Relaxed surfaces of Ca5MnCl12 (C2/m)

Miller indices refer to the conventional cell with roughly a = 7.0 Å, b = 12.2 Å, c = 13.0 Å, beta = 90.0°. A slab's termination, or an adsorbate's site, needn't be the most stable one. Unless it was free, the lattice is the bulk crystal's, which may come from another functional.

A (001) slab (5 Ca, 12 Cl and 1 Mn atoms, net moment 5 μB), relaxed in r2SCAN+rVV10+U with the first 6 atoms held:
18
Lattice="6.9533 0 0 3.4765 6.0218 0 0 0 23.5511" pbc="T T F"
Cl 6.951 0.004 10.365
Cl 3.474 2.006 10.388
Cl 6.955 4.016 10.388
Cl 4.766 0.002 13.309
Cl 8.045 1.895 13.309
Cl 4.568 4.131 13.309
Cl 4.632 0.001 7.512
Cl 8.113 2.011 7.512
Cl 4.636 4.014 7.508
Ca 2.317 0.001 8.946
Ca 5.793 2.009 8.946
Ca 9.271 4.016 8.946
Mn 6.952 0.002 14.679
Ca 3.475 2.009 14.674
Ca 6.952 4.017 14.674
Cl 2.186 0.002 16.051
Cl 5.858 1.897 16.051
Cl 9.335 4.129 16.051

A (001) slab (10 Ca, 24 Cl and 2 Mn atoms, net moment 10 μB), relaxed in r2SCAN+rVV10+U with the first 18 atoms held:
36
Lattice="6.9533 0 0 3.4765 6.0218 0 0 0 35.0032" pbc="T T F"
Cl 4.766 0.002 13.309
Cl 8.045 1.895 13.309
Cl 4.568 4.131 13.309
Mn 6.952 0.002 14.675
Ca 3.475 2.009 14.675
Ca 6.952 4.017 14.675
Cl 2.185 0.002 16.041
Cl 5.859 1.895 16.041
Cl 9.336 4.131 16.041
Cl 0 0 18.985
Cl 3.472 2.01 18.962
Cl 6.953 4.02 18.962
Ca 4.634 0.003 20.401
Ca 8.11 2.01 20.401
Ca 4.634 4.017 20.401
Cl 2.319 0.003 21.84
Cl 5.791 2.012 21.817
Cl 9.268 4.015 21.84
Cl 4.632 0.001 7.512
Cl 8.113 2.011 7.512
Cl 4.636 4.014 7.508
Ca 2.317 0.001 8.946
Ca 5.793 2.009 8.946
Ca 9.271 4.016 8.946
Cl 6.951 0.004 10.365
Cl 3.474 2.006 10.388
Cl 6.955 4.016 10.388
Cl 6.885 0.118 24.761
Cl 3.607 2.011 24.762
Cl 6.885 3.904 24.762
Ca 2.316 0.003 26.126
Mn 5.792 2.011 26.131
Ca 9.269 4.018 26.126
Cl 4.699 0.116 27.503
Cl 7.98 2.011 27.503
Cl 4.698 3.905 27.503
